Relaxed structures: Im-3m Fe(110) on Pnma InSbS3(001)

12 cells of Fe(110) on 2 of InSbS3(001), with [1-15] along [010]; the film is strained by +4.4% and −1.2% in the plane and −1.7% along its normal. The learned potential PET-MAD placed the film on the substrate, for up to three pairs of terminations. DFT then relaxed up to 6 Å on each side of the interface, with the rest of the substrate held and the rest of the film rigid, and the same atoms of each slab alone.

The interface (Fe72In12S36Sb12), relaxed in r2SCAN+rVV10:
132
Lattice="-7.6539 0 0 -3.827 -9.3148 0 0 0 44.8" pbc="T T F"
S -4.783 -1.668 6.985
S -0.956 -1.668 6.985
Sb -6.692 -0.201 7.916
Sb -2.865 -0.201 7.916
S -6.695 -4.791 8.11
S -2.868 -4.791 8.11
In -8.607 -3.354 8.998
In -4.78 -3.354 8.998
S -8.612 -7.864 9.552
S -4.785 -7.864 9.552
S -6.693 -1.542 9.974
S -2.866 -1.542 9.974
In -6.692 -6.021 10.332
In -2.865 -6.021 10.332
S -8.605 -4.603 11.271
S -4.778 -4.603 11.271
Sb -8.61 -9.091 11.738
Sb -4.783 -9.091 11.738
S -10.524 -7.544 12.476
S -6.697 -7.544 12.476
S -6.697 -2.887 13.634
S -2.87 -2.887 13.634
Sb -8.611 -4.416 14.416
Sb -4.784 -4.416 14.416
S -8.611 -9.284 14.831
S -4.784 -9.284 14.831
In -6.697 -1.4 15.787
In -2.87 -1.4 15.787
S -6.697 -6.138 16.165
S -2.87 -6.138 16.165
S -8.611 -3.176 16.612
S -4.784 -3.176 16.612
In -8.611 -7.915 16.99
In -4.784 -7.915 16.99
S -6.697 -0.031 17.946
S -2.87 -0.031 17.946
Sb -6.697 -4.899 18.36
Sb -2.87 -4.899 18.36
S -8.611 -6.428 19.142
S -4.784 -6.428 19.142
S -4.784 -1.771 20.3
S -0.957 -1.771 20.3
Sb -6.743 -0.174 21.025
Sb -2.901 -0.194 21.064
S -2.855 -4.434 22.095
S -4.815 -7.65 22.207
S -8.502 -7.722 22.384
S -6.7 -4.511 22.436
In -8.597 -2.83 22.716
In -4.822 -2.845 22.669
In -2.863 -6.582 23.26
S -6.721 -1.154 23.334
S -2.897 -1.255 23.381
In -6.657 -6.692 23.728
Sb -5.691 -8.57 25.751
Sb -10.424 -7.792 25.782
S -7.925 -6.012 26.048
S -4.69 -5.167 25.971
S -8.739 -2.661 26.258
S -5.501 -1.833 26.307
Fe -6.155 -6.156 27.627
Fe -3.317 -5.486 27.704
Fe -8.068 -4.546 27.739
Fe -5.169 -3.796 27.709
Fe -9.023 -6.945 27.789
Fe -1.49 -0.841 27.789
Fe -6.078 -0.003 27.796
Fe -7.167 -8.497 27.865
Fe -4.271 -7.825 27.883
Fe -2.433 -3.14 27.937
Fe -7.121 -2.277 27.869
Fe -4.165 -1.486 27.978
Fe -7.594 -6.549 29.743
Fe -4.76 -5.811 29.735
Fe -8.549 -8.894 29.845
Fe -5.691 -8.134 29.806
Fe -10.471 -7.36 29.779
Fe -9.542 -5.041 29.772
Fe -6.64 -4.246 29.787
Fe -8.558 -2.716 29.831
Fe -5.689 -1.924 29.847
Fe -7.606 -0.381 29.81
Fe -3.805 -3.495 29.86
Fe -2.799 -1.149 29.891
Fe -10.002 -9.286 31.801
Fe -7.123 -8.506 31.8
Fe -4.26 -7.74 31.778
Fe -9.038 -6.957 31.762
Fe -6.168 -6.188 31.761
Fe -3.314 -5.428 31.765
Fe -8.084 -4.643 31.777
Fe -5.228 -3.872 31.798
Fe -2.346 -3.097 31.802
Fe -7.13 -2.311 31.793
Fe -4.263 -1.534 31.814
Fe -1.375 -0.752 31.813
Fe -8.566 -8.904 33.76
Fe -5.696 -8.128 33.76
Fe -10.479 -7.351 33.76
Fe -7.609 -6.575 33.76
Fe -4.739 -5.799 33.76
Fe -9.523 -5.023 33.76
Fe -6.652 -4.246 33.76
Fe -3.782 -3.47 33.76
Fe -8.566 -2.694 33.76
Fe -5.696 -1.918 33.76
Fe -2.825 -1.141 33.76
Fe -7.609 -0.365 33.76
Fe -10.001 -9.292 35.743
Fe -7.131 -8.516 35.743
Fe -4.26 -7.739 35.743
Fe -9.044 -6.963 35.743
Fe -6.174 -6.187 35.743
Fe -3.304 -5.411 35.743
Fe -8.087 -4.635 35.743
Fe -5.217 -3.858 35.743
Fe -2.347 -3.082 35.743
Fe -7.131 -2.306 35.743
Fe -4.261 -1.53 35.743
Fe -1.39 -0.753 35.743
Fe -8.566 -8.904 37.727
Fe -5.696 -8.128 37.727
Fe -10.479 -7.351 37.727
Fe -7.609 -6.575 37.727
Fe -4.739 -5.799 37.727
Fe -9.523 -5.023 37.727
Fe -6.652 -4.246 37.727
Fe -3.782 -3.47 37.727
Fe -8.566 -2.694 37.727
Fe -5.696 -1.918 37.727
Fe -2.825 -1.141 37.727
Fe -7.609 -0.365 37.727

The strained slab of Im-3m Fe(110) alone (Fe72), relaxed in r2SCAN+rVV10:
72
Lattice="-7.6539 0 0 -3.827 -9.3148 0 0 0 23.04" pbc="T T F"
Fe -10.044 -9.23 6.603
Fe -7.174 -8.454 6.603
Fe -4.304 -7.678 6.603
Fe -9.088 -6.901 6.603
Fe -6.218 -6.125 6.603
Fe -3.347 -5.349 6.603
Fe -8.131 -4.573 6.603
Fe -5.261 -3.796 6.603
Fe -2.39 -3.02 6.603
Fe -7.174 -2.244 6.603
Fe -4.304 -1.468 6.603
Fe -1.434 -0.692 6.603
Fe -8.609 -8.842 8.546
Fe -5.739 -8.066 8.546
Fe -10.523 -7.29 8.546
Fe -7.653 -6.513 8.546
Fe -4.782 -5.737 8.546
Fe -9.566 -4.961 8.546
Fe -6.696 -4.185 8.546
Fe -3.826 -3.408 8.546
Fe -8.609 -2.632 8.546
Fe -5.739 -1.856 8.546
Fe -2.869 -1.08 8.546
Fe -7.653 -0.303 8.546
Fe -10.044 -9.23 10.539
Fe -7.174 -8.454 10.539
Fe -4.304 -7.678 10.539
Fe -9.088 -6.901 10.539
Fe -6.218 -6.125 10.539
Fe -3.347 -5.349 10.539
Fe -8.131 -4.573 10.539
Fe -5.261 -3.796 10.539
Fe -2.39 -3.02 10.539
Fe -7.174 -2.244 10.539
Fe -4.304 -1.468 10.539
Fe -1.434 -0.692 10.539
Fe -8.609 -8.842 12.512
Fe -5.739 -8.066 12.512
Fe -10.523 -7.29 12.512
Fe -7.653 -6.513 12.512
Fe -4.782 -5.737 12.512
Fe -9.566 -4.961 12.512
Fe -6.696 -4.185 12.512
Fe -3.826 -3.408 12.512
Fe -8.609 -2.632 12.512
Fe -5.739 -1.856 12.512
Fe -2.869 -1.08 12.512
Fe -7.653 -0.303 12.512
Fe -10.044 -9.23 14.496
Fe -7.174 -8.454 14.496
Fe -4.304 -7.678 14.496
Fe -9.088 -6.901 14.496
Fe -6.218 -6.125 14.496
Fe -3.347 -5.349 14.496
Fe -8.131 -4.573 14.496
Fe -5.261 -3.796 14.496
Fe -2.39 -3.02 14.496
Fe -7.174 -2.244 14.496
Fe -4.304 -1.468 14.496
Fe -1.434 -0.692 14.496
Fe -8.609 -8.842 16.48
Fe -5.739 -8.066 16.48
Fe -10.523 -7.29 16.48
Fe -7.653 -6.513 16.48
Fe -4.782 -5.737 16.48
Fe -9.566 -4.961 16.48
Fe -6.696 -4.185 16.48
Fe -3.826 -3.408 16.48
Fe -8.609 -2.632 16.48
Fe -5.739 -1.856 16.48
Fe -2.869 -1.08 16.48
Fe -7.653 -0.303 16.48
